Relaxed point defects in V5Si3 (I4/mcm)

Each is one defect in a periodic cell, named by the atoms that it adds and removes. Nearby atoms may have rearranged, and its site needn't be the most stable one. Unless it was free, the lattice is the bulk crystal's, which may come from another functional.

One V vacancy (Si18V29), relaxed in PBEsol:
47
Lattice="0 9.3076 0 -9.3076 0 0 4.6538 -4.6538 7.017" pbc="T T T"
V -2.115 0.673 0
Si -6.192 1.507 0
V -3.901 2.569 0
Si -1.416 3.046 0
V -6.723 3.966 0
V -2.547 5.304 0
Si -7.763 6.19 0
V -5.359 6.737 0
V -0.669 7.266 0
Si -3.091 7.728 0
V -7.202 8.572 0
V -4.626 -0.014 1.169
Si 0.034 0.099 1.158
Si -4.644 4.651 1.163
V -0.008 4.695 1.18
Si -6.206 -1.536 2.334
V -2.075 -0.687 2.335
V -7.2 0.712 2.33
V -5.367 2.563 2.29
V -2.535 3.955 2.322
V -6.741 5.347 2.331
Si -1.557 6.217 2.338
V -3.969 6.748 2.329
V 0.682 7.231 2.321
Si -3.108 1.548 2.357
V -0.699 2.109 2.395
Si 1.537 3.12 2.403
V -4.662 0.017 3.498
Si 0.013 -0.012 3.511
Si -4.64 4.642 3.506
V -0.008 4.671 3.519
V -5.353 -2.545 4.622
Si -3.117 -1.534 4.614
V -0.713 -2.09 4.727
V 2.119 -0.699 4.695
V -2.087 0.693 4.686
Si 3.097 1.563 4.679
V 0.685 2.095 4.688
V -3.972 2.578 4.696
Si -1.552 3.118 4.683
V 2.579 3.967 4.682
V -2.546 5.366 4.687
Si 1.546 6.202 4.66
V -4.661 0.041 5.837
V 0.028 4.639 5.848
Si 0.01 -0.003 5.854
Si -4.62 4.753 5.859

One Si vacancy (Si17V30), relaxed in PBEsol:
47
Lattice="0 9.3076 0 -9.3076 0 0 4.6538 -4.6538 7.017" pbc="T T T"
V -2.086 0.701 0.05
V -8.607 2.086 0.05
V -0.701 7.222 0.05
V -7.222 8.607 0.05
V -4.654 0 1.169
Si -4.654 4.654 1.169
V 0 4.654 1.169
Si -6.194 -1.533 2.346
V -2.086 -0.701 2.289
V -7.222 0.701 2.289
Si -3.114 1.533 2.346
V -0.701 2.086 2.289
V -5.355 2.568 2.344
Si 1.533 3.114 2.346
V -2.568 3.952 2.344
V -6.739 5.355 2.344
Si -1.533 6.194 2.346
V -3.952 6.739 2.344
V 0.701 7.222 2.289
Si 0 0 3.373
V -4.654 0 3.511
V 0 4.654 3.511
Si -4.654 4.654 3.552
V -5.349 -2.565 4.683
V -0.696 -2.089 4.673
Si -3.108 -1.545 4.678
V 2.089 -0.696 4.673
V -2.089 0.696 4.673
Si -6.199 1.545 4.678
V 0.696 2.089 4.673
V -3.958 2.565 4.683
Si -1.545 3.108 4.678
V 2.565 3.958 4.683
V -2.565 5.349 4.683
Si 1.545 6.199 4.678
V -4.654 0 5.845
Si 0 0 5.804
V 0 4.654 5.845
Si -4.654 4.654 5.983
Si -1.54 -3.121 7.01
V 0.701 -2.086 7.012
Si 3.121 -1.54 7.01
V -2.086 -0.701 7.012
V 2.086 0.701 7.012
Si -3.121 1.54 7.01
V -0.701 2.086 7.012
Si 1.54 3.121 7.01
